Relaxed surfaces of Ba12Br5F19 (P-62m)

Miller indices refer to the conventional cell with roughly a = 14.3 Å, c = 4.3 Å. A slab's termination, or an adsorbate's site, needn't be the most stable one. Unless it was free, the lattice is the bulk crystal's, which may come from another functional.

A (11-20) slab (24 Ba, 10 Br and 38 F atoms), relaxed in r2SCAN with the first 28 atoms held:
72
Lattice="4.3654 0 0 0 24.5147 0 0 0 28.9615" pbc="T T F"
F 0 9.91 11.878
F 0 14.605 11.878
Ba 0 4.69 12.269
Ba 0 19.824 12.269
Ba 0 0 12.436
Ba 2.183 8.542 12.41
Ba 2.183 15.973 12.41
F 2.183 6.031 13.254
Ba 0 12.257 13.316
F 2.183 18.484 13.254
Br 2.183 2.362 13.613
Br 2.183 22.152 13.613
F 2.183 10.734 13.985
F 2.183 13.781 13.985
F 0 0 14.977
F 0 4.619 15.02
Br 0 8.172 14.977
Br 0 16.343 14.977
F 0 19.896 15.02
Ba 2.183 5.764 15.94
F 0 12.257 15.941
Ba 2.183 18.751 15.94
Ba 0 2.2 16.247
Ba 0 22.314 16.247
Ba 2.183 10.21 16.581
Ba 2.183 14.305 16.581
F 2.183 3.394 16.936
F 2.183 21.121 16.936
Br 0 4.061 7.855
Br 0 20.454 7.855
F 0 12.257 7.98
F 0 7.705 8.114
F 0 16.81 8.114
Ba 2.183 6.448 8.891
Ba 2.183 18.067 8.891
F 0 0 9.11
Ba 0 10.094 9.188
Ba 0 14.421 9.188
Ba 2.183 2.051 9.527
Ba 2.183 22.464 9.527
F 2.183 8.895 9.795
F 2.183 15.619 9.795
F 2.183 4.513 10.638
F 2.183 20.001 10.638
Br 2.183 12.257 10.657
F 0 2.311 10.984
F 0 6.985 11.015
F 0 17.53 11.015
F 0 22.204 10.984
F 2.183 0 11.092
F 2.183 7.768 17.647
F 2.183 16.747 17.647
Br 2.183 0 17.671
F 0 5.282 18.04
F 0 10.007 18.016
F 0 14.507 18.016
F 0 19.233 18.04
F 2.183 12.257 18.159
F 0 2.398 18.982
F 0 22.116 18.982
Ba 0 7.616 19.305
Ba 0 16.899 19.305
Ba 2.183 3.735 19.472
Ba 2.183 20.78 19.472
Ba 0 12.257 19.583
F 2.183 6.193 20.137
F 2.183 18.322 20.137
Ba 0 0 20.334
Br 2.183 9.918 20.731
Br 2.183 14.597 20.731
F 2.183 1.529 20.858
F 2.183 22.986 20.858

A (10-10) slab (12 Ba, 5 Br and 19 F atoms), relaxed in r2SCAN:
36
Lattice="4.3654 0 0 0 14.1536 0 0 0 27.8622" pbc="T T F"
F 2.183 1.595 7.984
F 0 11.721 8.159
Ba 2.183 13.254 8.234
Ba 0 2.705 9.294
F 0 0.037 9.411
F 2.183 4.092 9.617
Br 0 7.126 9.675
Ba 2.183 9.501 10.29
F 2.183 12.073 10.505
F 0 10.148 11.511
Br 2.183 1.281 11.634
F 0 3.991 11.687
Ba 0 12.874 11.736
Ba 2.183 5.441 11.797
F 2.183 8.086 12.416
Ba 0 2.546 13.931
F 2.183 3.945 13.931
F 0 6.142 13.931
Ba 0 8.681 13.931
Br 2.183 11.362 13.931
F 0 14.104 13.931
F 2.183 8.086 15.447
Ba 2.183 5.441 16.065
Ba 0 12.874 16.126
Br 2.183 1.281 16.228
F 0 3.991 16.176
F 0 10.148 16.351
F 2.183 12.073 17.357
Ba 2.183 9.501 17.572
F 2.183 4.092 18.245
Br 0 7.126 18.188
F 0 0.037 18.452
Ba 0 2.705 18.568
Ba 2.183 13.254 19.628
F 0 11.721 19.704
F 2.183 1.595 19.878

A (21-30) slab (36 Ba, 15 Br and 57 F atoms), relaxed in r2SCAN with the first 70 atoms held:
108
Lattice="4.3654 0 0 0 37.4468 0 0 0 32.8632" pbc="T T F"
Ba 2.183 7.903 12.115
Ba 0 11.723 12.303
Ba 0 26.474 12.449
F 2.183 36.706 12.402
F 0 19.546 12.533
Ba 0 4.094 12.704
F 2.183 13.345 12.671
F 0 34.456 12.73
F 2.183 32.196 12.819
F 2.183 27.776 12.9
F 2.183 10.353 13.247
Br 0 16.049 13.161
Ba 0 22.152 13.28
F 2.183 5.597 13.418
F 0 29.848 13.618
Ba 2.183 18.595 13.652
Ba 0 36.967 13.755
F 2.183 21.111 14.183
Br 2.183 24.588 14.296
Br 2.183 2.062 14.464
Ba 0 32.329 14.477
Br 0 8.024 14.706
F 0 12.219 14.881
Ba 2.183 14.35 15.121
F 0 27.13 15.08
Ba 2.183 28.574 15.343
F 0 4.544 15.42
Br 2.183 34.869 15.357
F 0 19.453 15.619
F 2.183 16.976 15.748
F 2.183 31.199 15.698
Ba 2.183 10.329 15.895
F 0 22.52 15.967
Ba 2.183 5.842 16.106
F 0 0 16.25
F 0 14.844 16.504
Ba 2.183 21.276 16.748
Ba 0 25.096 16.935
F 2.183 12.633 17.034
Ba 0 2.401 17.082
F 0 32.92 17.166
Ba 0 17.468 17.337
F 2.183 26.719 17.304
F 0 10.383 17.363
F 2.183 3.703 17.533
F 2.183 8.123 17.452
Br 0 29.422 17.794
F 2.183 23.727 17.88
Ba 0 35.526 17.913
F 2.183 18.971 18.051
F 0 5.776 18.251
Ba 2.183 31.969 18.285
Ba 0 12.894 18.388
F 2.183 34.484 18.815
Br 2.183 0.516 18.929
Ba 0 8.256 19.11
Br 2.183 15.436 19.097
Br 0 21.398 19.338
F 0 25.593 19.513
F 0 3.057 19.713
Ba 2.183 27.724 19.754
Ba 2.183 4.501 19.976
Br 2.183 10.796 19.99
F 0 17.918 20.053
F 2.183 7.126 20.33
F 0 32.826 20.251
F 2.183 30.35 20.381
Ba 2.183 23.703 20.528
F 0 35.894 20.6
Ba 2.183 19.216 20.739
F 0 6.338 8.027
Br 0 2.662 8.462
Ba 0 8.813 8.778
Ba 2.183 5.169 9.052
Br 2.183 11.149 9.361
F 2.183 7.725 9.488
Br 0 32.127 10.005
F 0 36.384 10.437
Ba 2.183 0.979 10.496
F 0 28.588 10.934
F 0 6.092 10.974
F 2.183 3.616 11.122
F 0 9.108 11.293
Ba 2.183 34.405 11.258
Ba 2.183 29.975 11.484
F 0 24.1 11.724
F 0 1.521 11.885
F 0 13.57 20.859
F 0 28.209 21.128
Ba 2.183 34.66 21.364
Ba 0 1.021 21.522
Ba 0 15.742 21.619
F 2.183 2.613 21.748
F 2.183 26.025 21.695
F 0 23.823 21.985
Ba 0 30.815 21.953
F 2.183 21.54 22.053
F 2.183 17.037 22.228
F 2.183 37.055 22.337
F 2.183 32.387 22.499
F 0 19.28 22.879
Ba 0 26.335 23.086
Ba 0 21.807 23.692
Br 2.183 28.827 23.793
F 0 16.843 24.523
Ba 2.183 18.137 24.473
Br 2.183 24.277 24.689
F 2.183 20.595 24.81

A (0001) slab (36 Ba, 15 Br and 57 F atoms), relaxed in r2SCAN with the first 36 atoms held:
108
Lattice="14.1536 0 0 -7.0768 12.2573 0 0 0 26.7136" pbc="T T F"
F 0 0 12.265
Ba 5.416 0 12.265
F 8.041 0 12.265
Ba 11.613 0 12.265
Ba 1.27 2.2 12.265
F 3.978 2.347 12.265
F 10.132 2.272 12.265
Br 7.077 4.086 12.265
F 0.044 4.619 12.265
Ba -2.708 4.69 12.265
F 3.056 5.293 12.265
F -4.021 6.964 12.265
Ba 4.369 7.567 12.265
F 7.12 7.639 12.265
Br 0 8.172 12.265
F -3.099 9.91 12.265
F 3.055 9.986 12.265
Ba -5.806 10.057 12.265
Br 2.728 0 14.448
F 10.235 0 14.448
F 6.085 1.523 14.448
Ba 8.681 2.048 14.448
Br -1.364 2.362 14.448
F 1.959 3.394 14.448
Ba 4.51 3.716 14.448
F 9.792 4.508 14.448
Ba 0.963 5.764 14.448
F -1.723 6.031 14.448
F 5.354 6.226 14.448
Ba 8.04 6.494 14.448
F 2.715 7.749 14.448
Ba -2.567 8.542 14.448
F -5.117 8.863 14.448
Br 5.713 9.895 14.448
Ba 1.604 10.21 14.448
F -0.992 10.734 14.448
F 0 0 7.225
F 3.827 2.045 7.815
F 10.469 2.292 7.815
F -0.143 4.337 7.815
F 6.934 7.921 7.815
F 3.393 9.966 7.815
F -3.25 10.213 7.815
Ba 11.53 0 7.867
Ba 1.312 2.272 7.867
Br 7.077 4.086 7.867
Br 0 8.172 7.867
Ba -5.765 9.985 7.867
Ba 5.44 0 8.123
Ba -2.72 4.711 8.123
Ba 4.357 7.546 8.123
F 7.979 0 8.435
F 3.087 5.347 8.435
F -3.99 6.91 8.435
Br 2.562 0 10.019
F 10.299 0 10.038
Ba 8.667 2.046 10.008
Br -1.281 2.219 10.019
F 1.927 3.338 10.038
Ba 4.515 3.728 10.008
Ba 0.971 5.775 10.008
Ba 8.048 6.483 10.008
Ba -2.561 8.529 10.008
F -5.15 8.919 10.038
Br 5.796 10.038 10.019
Ba 1.59 10.211 10.008
F 6.008 1.514 10.12
F 9.839 4.446 10.12
F -1.693 5.96 10.12
F 5.384 6.298 10.12
F 2.762 7.811 10.12
F -1.069 10.744 10.12
F 4 2.309 16.58
F 10.154 2.31 16.58
Br 7.077 4.086 16.562
F 0 4.618 16.58
F 7.076 7.639 16.58
Br 0 8.172 16.562
F -3.077 9.949 16.58
F 3.077 9.948 16.58
F 0 0 16.725
Ba 5.483 0 16.663
F 8.112 0 16.659
Ba -2.741 4.748 16.663
F 3.021 5.232 16.659
F -4.056 7.025 16.659
Ba 4.335 7.509 16.663
Ba 11.636 0 16.771
Ba 1.259 2.18 16.771
Ba -5.818 10.077 16.771
Ba 8.839 2.146 18.681
Ba 4.515 3.53 18.681
Ba 0.799 5.675 18.681
Ba 7.876 6.582 18.681
Ba -2.561 8.728 18.681
Ba 1.762 10.112 18.681
Br 2.98 0 18.843
F 6.345 1.762 18.794
Br -1.49 2.581 18.843
F 9.455 4.614 18.794
F 5.43 5.881 18.794
F -1.646 6.377 18.794
F 2.378 7.643 18.794
Br 5.587 9.676 18.843
F -0.731 10.495 18.794
F 10.069 0 18.939
F 2.042 3.537 18.939
F -5.034 8.72 18.939
